Relaxed structures: P63/mmc Mo2GaC(0001) on I-42d MgGeP2(110)

11 cells of Mo2GaC(0001) on 2 of MgGeP2(110), with [5-4-10] along [1-10]; the film is strained by +2.1% and −4.7% in the plane and +1.9% along its normal. The learned potential PET-MAD placed the film on the substrate, for up to three pairs of terminations. DFT then relaxed up to 6 Å on each side of the interface, with the rest of the substrate held and the rest of the film rigid, and the same atoms of each slab alone.

The interface (22 C, 22 Ga, 18 Ge, 18 Mg, 44 Mo and 36 P atoms), relaxed in r2SCAN+rVV10:
160
Lattice="4.9471 6.4462 0 -8.3994 6.4462 0 0 0 43.2" pbc="T T F"
P -1.835 3.839 6.62
P -3.561 10.285 6.62
P -5.828 7.289 6.993
P 0.845 7.289 6.993
Mg -1.486 6.226 7.297
Mg -3.212 12.672 7.297
Ge -3.73 3.086 7.423
Ge -5.456 9.532 7.423
Mg -0.878 3.228 8.93
P -5.183 4.101 8.876
P 1.49 4.102 8.876
Mg -2.604 9.674 8.93
Ge -5.035 6.43 9.008
Ge 1.638 6.43 9.008
P -2.831 7.166 9.193
P 3.842 7.166 9.193
P -6.16 7.145 10.936
P 0.513 7.145 10.936
Mg 2.468 3.22 11.079
Ge -8.376 6.443 11.091
Ge -1.702 6.443 11.091
Mg 0.742 9.666 11.079
P -1.818 4.115 11.162
P -3.544 10.561 11.162
P -0.975 0.903 12.982
P -2.701 7.349 12.982
Ge -0.863 3.223 13.104
Mg -5.063 6.446 13.104
Mg 1.61 6.446 13.104
Ge -2.589 9.669 13.104
P 1.349 3.932 13.227
P -0.377 10.378 13.227
P -1.988 3.932 15.013
P -3.714 10.378 15.013
Mg 0 0 15.136
Ge -4.2 3.223 15.136
Ge 2.474 3.223 15.136
Mg -1.726 6.446 15.136
P -6.038 7.349 15.258
P 0.635 7.349 15.258
P -5.175 4.126 17.045
P 1.498 4.126 17.045
Mg -0.863 3.223 17.167
Ge -5.063 6.446 17.167
Ge 1.61 6.446 17.167
Mg -2.589 9.669 17.167
P -2.851 7.155 17.29
P 3.823 7.155 17.29
P 0.428 7.22 19.028
P -6.181 7.201 19.053
Mg -4.236 3.292 19.237
Ge -8.361 6.419 19.171
Ge -1.735 6.381 19.169
Mg -5.859 9.696 19.168
P -1.846 4.059 19.372
P -3.501 10.533 19.413
P -0.925 0.852 21.06
Mg 1.607 6.57 21.135
P -2.65 7.251 21.098
Ge -0.784 3.193 21.283
P 1.356 4.041 21.255
Mg -5.213 6.666 21.347
Ge -2.508 9.578 21.346
P -5.324 4.12 21.367
Mg -3.765 12.443 23.135
Mg -1.448 6.629 23.212
Ge 1.859 4.047 23.459
Ge -4.588 4.375 23.532
P -1.405 3.493 23.61
P 1.485 7.059 23.645
P -6.312 7.325 23.582
P -3.357 9.377 23.629
Mo -5.36 9.028 25.15
Mo -2.28 2.017 25.328
Mo -2.524 4.861 25.307
Mo 0.184 3.756 25.405
Mo 2.767 5.559 25.38
Mo -5.249 6.08 25.439
Mo 0.515 0.8 25.506
Mo -2.666 7.921 25.495
Mo -2.891 10.764 25.53
Mo 0.103 6.707 25.585
Mo -0.113 9.628 25.601
C 2.061 3.92 26.543
C -0.548 2.207 26.618
C -3.274 3.361 26.625
C -0.77 5.112 26.617
C -3.496 6.321 26.578
C -6.174 7.515 26.64
C -3.871 12.177 26.645
C 1.843 6.888 26.7
C -0.926 8.054 26.713
C -3.679 9.248 26.692
C -1.091 10.992 26.69
Mo 1.213 2.461 27.808
Mo -1.543 3.579 27.837
Mo -6.986 5.954 27.842
Mo -1.763 6.46 27.836
Mo 3.585 7.107 27.83
Mo -4.477 7.68 27.845
Mo -4.695 10.621 27.848
Mo -4.245 4.75 27.874
Mo 1.027 5.303 27.854
Mo 0.856 8.256 27.903
Mo -1.935 9.428 27.89
Ga 0.368 0.878 29.97
Ga -2.372 2.05 29.97
Ga 0.19 3.808 29.97
Ga -2.55 4.98 29.97
Ga 2.753 5.566 29.97
Ga -5.291 6.152 29.97
Ga 0.012 6.738 29.97
Ga -2.728 7.91 29.97
Ga -5.469 9.082 29.97
Ga -0.166 9.668 29.97
Ga -2.906 10.84 29.97
Mo 1.191 2.41 32.09
Mo -1.55 3.582 32.09
Mo -4.29 4.754 32.09
Mo 1.013 5.34 32.09
Mo -7.031 5.926 32.09
Mo -1.728 6.512 32.09
Mo 3.575 7.098 32.09
Mo -4.468 7.684 32.09
Mo 0.835 8.27 32.09
Mo -1.906 9.442 32.09
Mo -4.646 10.614 32.09
C -0.55 2.197 33.303
C -3.291 3.369 33.303
C 2.013 3.955 33.303
C -0.728 5.127 33.303
C -3.468 6.299 33.303
C 1.835 6.885 33.303
C -6.209 7.471 33.303
C -0.906 8.057 33.303
C -3.646 9.229 33.303
C -1.084 10.987 33.303
C -3.824 12.159 33.303
Mo 0.445 0.812 34.495
Mo -2.296 1.984 34.495
Mo 0.267 3.742 34.495
Mo -2.474 4.914 34.495
Mo 2.83 5.5 34.495
Mo -5.214 6.086 34.495
Mo 0.089 6.672 34.495
Mo -2.651 7.844 34.495
Mo -5.392 9.016 34.495
Mo -0.089 9.602 34.495
Mo -2.829 10.774 34.495
Ga 1.236 2.384 36.602
Ga -1.505 3.556 36.602
Ga -4.245 4.728 36.602
Ga 1.058 5.314 36.602
Ga -6.986 5.9 36.602
Ga -1.683 6.486 36.602
Ga 3.62 7.072 36.602
Ga -4.423 7.658 36.602
Ga 0.88 8.244 36.602
Ga -1.861 9.416 36.602
Ga -4.601 10.588 36.602

The strained slab of P63/mmc Mo2GaC(0001) alone (22 C, 22 Ga and 44 Mo atoms), relaxed in r2SCAN+rVV10:
88
Lattice="4.9471 6.4462 0 -8.3994 6.4462 0 0 0 25.6" pbc="T T F"
Mo 0.414 0.828 7.275
Mo -2.326 2 7.275
Mo 0.236 3.758 7.275
Mo -2.504 4.93 7.275
Mo 2.799 5.516 7.275
Mo -5.245 6.102 7.275
Mo 0.058 6.688 7.275
Mo -2.682 7.86 7.275
Mo -5.423 9.032 7.275
Mo -0.12 9.618 7.275
Mo -2.86 10.79 7.275
C -0.575 2.21 8.408
C -3.316 3.382 8.408
C 1.987 3.968 8.408
C -0.753 5.141 8.408
C -3.494 6.312 8.408
C 1.809 6.899 8.408
C -6.234 7.484 8.408
C -0.931 8.07 8.408
C -3.672 9.243 8.408
C -1.109 11.001 8.408
C -3.849 12.173 8.408
Mo 1.188 2.412 9.634
Mo -1.552 3.584 9.634
Mo -4.293 4.756 9.634
Mo 1.01 5.342 9.634
Mo -7.033 5.928 9.634
Mo -1.73 6.514 9.634
Mo 3.573 7.1 9.634
Mo -4.471 7.686 9.634
Mo 0.832 8.272 9.634
Mo -1.908 9.444 9.634
Mo -4.649 10.616 9.634
Ga 0.357 0.883 11.738
Ga -2.384 2.055 11.738
Ga 0.179 3.813 11.738
Ga -2.562 4.986 11.738
Ga 2.741 5.572 11.738
Ga -5.302 6.157 11.738
Ga 0.001 6.744 11.738
Ga -2.74 7.916 11.738
Ga -5.48 9.088 11.738
Ga -0.177 9.674 11.738
Ga -2.917 10.846 11.738
Mo 1.179 2.415 13.857
Mo -1.561 3.587 13.857
Mo -4.302 4.759 13.857
Mo 1.001 5.345 13.857
Mo -7.042 5.931 13.857
Mo -1.739 6.517 13.857
Mo 3.564 7.103 13.857
Mo -4.48 7.689 13.857
Mo 0.823 8.275 13.857
Mo -1.917 9.447 13.857
Mo -4.658 10.619 13.857
C -0.561 2.202 15.07
C -3.302 3.374 15.07
C 2.001 3.96 15.07
C -0.739 5.133 15.07
C -3.48 6.304 15.07
C 1.823 6.891 15.07
C -6.22 7.476 15.07
C -0.917 8.062 15.07
C -3.658 9.235 15.07
C -1.095 10.993 15.07
C -3.836 12.165 15.07
Mo 0.433 0.817 16.263
Mo -2.307 1.989 16.263
Mo 0.256 3.747 16.263
Mo -2.485 4.919 16.263
Mo 2.818 5.505 16.263
Mo -5.225 6.091 16.263
Mo 0.078 6.677 16.263
Mo -2.663 7.849 16.263
Mo -5.403 9.021 16.263
Mo -0.1 9.607 16.263
Mo -2.841 10.78 16.263
Ga 1.224 2.389 18.369
Ga -1.516 3.561 18.369
Ga -4.256 4.733 18.369
Ga 1.046 5.319 18.369
Ga -6.997 5.905 18.369
Ga -1.694 6.491 18.369
Ga 3.609 7.077 18.369
Ga -4.434 7.663 18.369
Ga 0.869 8.249 18.369
Ga -1.872 9.421 18.369
Ga -4.612 10.593 18.369
